Relaxed point defects in Zr3RuSi3 (Pnma)

Each is one defect in a periodic cell, named by the atoms that it adds and removes. Nearby atoms may have rearranged, and its site needn't be the most stable one. Unless it was free, the lattice is the bulk crystal's, which may come from another functional.

One Zr vacancy (Ru12Si36Zr35), relaxed in r2SCAN:
83
Lattice="0 0 -10.347 0 -11.7492 0 -11.7528 0 0" pbc="T T T"
Si -9.667 -8.839 -10.204
Si -9.69 -4.895 -10.209
Si -9.667 -0.952 -10.204
Zr -4.702 -10.77 -9.581
Zr -4.737 -6.865 -9.567
Zr -4.737 -2.926 -9.567
Ru -2.107 -8.817 -9.158
Ru -2.109 -4.895 -9.17
Ru -2.107 -0.974 -9.158
Zr -11.462 -10.77 -9.086
Zr -11.489 -6.866 -9.073
Zr -11.489 -2.925 -9.073
Zr -8.206 -6.843 -8.711
Zr -8.206 -2.948 -8.711
Si -6.474 -8.905 -8.338
Si -6.375 -4.895 -8.321
Si -6.474 -0.886 -8.338
Si -9.815 -8.874 -7.79
Si -4.036 -8.81 -7.76
Si -9.885 -4.895 -7.764
Si -4.002 -4.895 -7.761
Si -4.036 -0.981 -7.76
Si -9.815 -0.917 -7.79
Si -0.482 -8.811 -7.202
Si -0.507 -4.895 -7.2
Si -0.482 -0.98 -7.202
Zr -2.327 -10.77 -6.824
Zr -2.331 -6.861 -6.809
Zr -2.331 -2.93 -6.809
Zr -5.661 -10.77 -6.454
Zr -5.631 -6.872 -6.459
Zr -5.631 -2.919 -6.459
Ru -7.987 -4.895 -6.351
Ru -7.975 -8.823 -6.321
Ru -7.975 -0.968 -6.321
Zr -10.599 -10.77 -5.968
Zr -10.602 -6.867 -5.963
Zr -10.602 -2.924 -5.963
Si -3.821 -8.815 -5.319
Si -3.82 -4.895 -5.324
Si -3.821 -0.976 -5.319
Si -7.94 -10.77 -4.987
Si -7.928 -6.865 -5.038
Si -7.928 -2.926 -5.038
Zr -1.145 -8.813 -4.403
Zr -1.148 -4.895 -4.398
Zr -1.145 -0.978 -4.403
Ru -3.772 -10.77 -3.996
Ru -3.771 -6.851 -3.996
Ru -3.771 -2.939 -3.996
Zr -6.114 -8.821 -3.871
Zr -6.121 -4.895 -3.905
Zr -6.114 -0.97 -3.871
Zr -9.426 -8.811 -3.544
Zr -9.421 -4.895 -3.549
Zr -9.426 -0.98 -3.544
Si -11.255 -10.77 -3.163
Si -11.25 -6.851 -3.159
Si -11.25 -2.94 -3.159
Si -7.753 -10.77 -2.564
Si -1.875 -10.77 -2.591
Si -7.75 -6.857 -2.583
Si -1.875 -6.853 -2.584
Si -7.75 -2.934 -2.583
Si -1.875 -2.938 -2.584
Si -5.374 -10.77 -1.979
Si -5.37 -6.855 -2.019
Si -5.37 -2.936 -2.019
Zr -3.538 -8.815 -1.627
Zr -3.543 -4.895 -1.616
Zr -3.538 -0.976 -1.627
Zr -0.241 -8.801 -1.281
Zr -0.247 -4.895 -1.275
Zr -0.241 -0.99 -1.281
Ru -9.696 -10.77 -1.216
Ru -9.652 -6.858 -1.179
Ru -9.652 -2.933 -1.179
Zr -7.015 -8.816 -0.774
Zr -7.017 -4.895 -0.78
Zr -7.015 -0.975 -0.774
Si -2.038 -10.77 -0.139
Si -2.051 -6.858 -0.135
Si -2.051 -2.933 -0.135

One Ru vacancy (Ru11Si36Zr36), relaxed in r2SCAN:
83
Lattice="0 0 -10.347 0 -11.7492 0 -11.7528 0 0" pbc="T T T"
Si -9.682 -4.895 -10.257
Si -9.672 -8.926 -10.201
Si -9.672 -0.864 -10.201
Zr -4.704 -10.77 -9.567
Zr -4.73 -6.85 -9.571
Zr -4.73 -2.941 -9.571
Ru -2.115 -8.811 -9.175
Ru -2.11 -4.895 -9.162
Ru -2.115 -0.98 -9.175
Zr -11.466 -10.77 -9.091
Zr -11.491 -6.85 -9.07
Zr -11.491 -2.941 -9.07
Zr -8.196 -10.77 -8.69
Zr -8.222 -6.857 -8.705
Zr -8.222 -2.934 -8.705
Si -6.373 -8.805 -8.304
Si -6.387 -4.895 -8.31
Si -6.373 -0.986 -8.304
Si -9.889 -8.804 -7.76
Si -4.006 -8.805 -7.757
Si -9.883 -4.895 -7.775
Si -4.008 -4.895 -7.75
Si -9.889 -0.987 -7.76
Si -4.006 -0.986 -7.757
Si -0.506 -8.812 -7.212
Si -0.501 -4.895 -7.195
Si -0.506 -0.979 -7.212
Zr -2.339 -10.77 -6.818
Zr -2.332 -6.852 -6.805
Zr -2.332 -2.939 -6.805
Zr -5.626 -10.77 -6.448
Zr -5.626 -6.851 -6.438
Zr -5.626 -2.94 -6.438
Ru -7.993 -8.818 -6.338
Ru -8.001 -4.895 -6.349
Ru -7.993 -0.973 -6.338
Zr -10.607 -10.77 -5.977
Zr -10.605 -6.855 -5.938
Zr -10.605 -2.936 -5.938
Si -3.826 -8.814 -5.315
Si -3.818 -4.895 -5.308
Si -3.826 -0.977 -5.315
Si -7.928 -10.77 -5.001
Si -7.941 -6.856 -5.019
Si -7.941 -2.935 -5.019
Zr -1.162 -8.814 -4.422
Zr -1.142 -4.895 -4.397
Zr -1.162 -0.977 -4.422
Ru -3.773 -10.77 -3.989
Ru -3.768 -6.855 -3.991
Ru -3.768 -2.936 -3.991
Zr -6.129 -8.83 -3.887
Zr -6.131 -4.895 -3.893
Zr -6.129 -0.961 -3.887
Zr -9.42 -8.824 -3.526
Zr -9.411 -4.895 -3.494
Zr -9.42 -0.967 -3.526
Si -11.301 -10.77 -3.241
Si -11.252 -6.855 -3.161
Si -11.252 -2.936 -3.161
Si -1.858 -10.77 -2.601
Si -7.735 -6.864 -2.581
Si -1.868 -6.862 -2.582
Si -7.735 -2.926 -2.581
Si -1.868 -2.929 -2.582
Si -7.794 -10.77 -2.478
Si -5.388 -10.77 -2.017
Si -5.359 -6.855 -2.022
Si -5.359 -2.936 -2.022
Zr -3.541 -8.827 -1.632
Zr -3.538 -4.895 -1.628
Zr -3.541 -0.964 -1.632
Zr -0.257 -8.793 -1.274
Zr -0.251 -4.895 -1.287
Zr -0.257 -0.998 -1.274
Ru -9.644 -6.949 -1.186
Ru -9.644 -2.842 -1.186
Zr -7.007 -4.895 -0.777
Zr -6.984 -8.783 -0.748
Zr -6.984 -1.008 -0.748
Si -2.022 -10.77 -0.146
Si -2.054 -6.851 -0.143
Si -2.054 -2.94 -0.143

One Si vacancy (Ru12Si35Zr36), relaxed in r2SCAN:
83
Lattice="0 0 -10.347 0 -11.7492 0 -11.7528 0 0" pbc="T T T"
Si -9.688 -8.821 -10.222
Si -9.697 -4.895 -10.2
Si -9.688 -0.969 -10.222
Zr -4.725 -10.77 -9.565
Zr -4.734 -6.858 -9.568
Zr -4.734 -2.933 -9.568
Ru -2.118 -8.81 -9.167
Ru -2.114 -4.895 -9.168
Ru -2.118 -0.981 -9.167
Zr -11.496 -10.77 -9.082
Zr -11.499 -6.858 -9.069
Zr -11.499 -2.933 -9.069
Zr -8.211 -10.77 -8.766
Zr -8.212 -6.861 -8.736
Zr -8.212 -2.93 -8.736
Si -6.386 -8.817 -8.328
Si -6.39 -4.895 -8.317
Si -6.386 -0.974 -8.328
Si -9.879 -8.819 -7.776
Si -4.012 -8.81 -7.755
Si -9.875 -4.895 -7.753
Si -4.008 -4.895 -7.755
Si -9.879 -0.972 -7.776
Si -4.012 -0.981 -7.755
Si -0.5 -8.815 -7.201
Si -0.497 -4.895 -7.194
Si -0.5 -0.976 -7.201
Zr -2.331 -10.77 -6.813
Zr -2.333 -6.854 -6.804
Zr -2.333 -2.937 -6.804
Zr -5.641 -10.77 -6.445
Ru -7.986 -8.809 -6.366
Zr -5.636 -6.861 -6.449
Zr -5.636 -2.93 -6.449
Ru -7.986 -0.982 -6.366
Ru -7.983 -4.895 -6.334
Zr -10.584 -10.77 -5.941
Zr -10.595 -6.872 -5.937
Zr -10.595 -2.919 -5.937
Si -3.82 -8.811 -5.314
Si -3.82 -4.895 -5.311
Si -3.82 -0.98 -5.314
Si -7.939 -10.77 -5.015
Si -7.937 -6.873 -5.02
Si -7.937 -2.918 -5.02
Zr -1.141 -8.812 -4.405
Zr -1.134 -4.895 -4.396
Zr -1.141 -0.979 -4.405
Ru -3.771 -10.77 -3.999
Ru -3.769 -6.856 -3.989
Ru -3.769 -2.935 -3.989
Zr -6.115 -8.827 -3.888
Zr -6.126 -4.895 -3.89
Zr -6.115 -0.964 -3.888
Zr -9.404 -4.895 -3.527
Zr -9.413 -8.872 -3.447
Zr -9.413 -0.919 -3.447
Si -11.273 -10.77 -3.177
Si -11.234 -6.862 -3.151
Si -11.234 -2.929 -3.151
Si -1.875 -10.77 -2.589
Si -7.734 -6.884 -2.586
Si -1.866 -6.86 -2.586
Si -7.734 -2.907 -2.586
Si -1.866 -2.931 -2.586
Si -5.411 -10.77 -2.027
Si -5.366 -6.86 -2.015
Si -5.366 -2.931 -2.015
Zr -3.542 -8.826 -1.63
Zr -3.539 -4.895 -1.632
Zr -3.542 -0.965 -1.63
Zr -0.253 -8.828 -1.276
Zr -0.243 -4.895 -1.278
Zr -0.253 -0.963 -1.276
Ru -9.674 -10.77 -1.242
Ru -9.637 -6.849 -1.187
Ru -9.637 -2.942 -1.187
Zr -7.025 -8.867 -0.798
Zr -7.026 -4.895 -0.777
Zr -7.025 -0.924 -0.798
Si -2.055 -10.77 -0.138
Si -2.052 -6.853 -0.141
Si -2.052 -2.938 -0.141
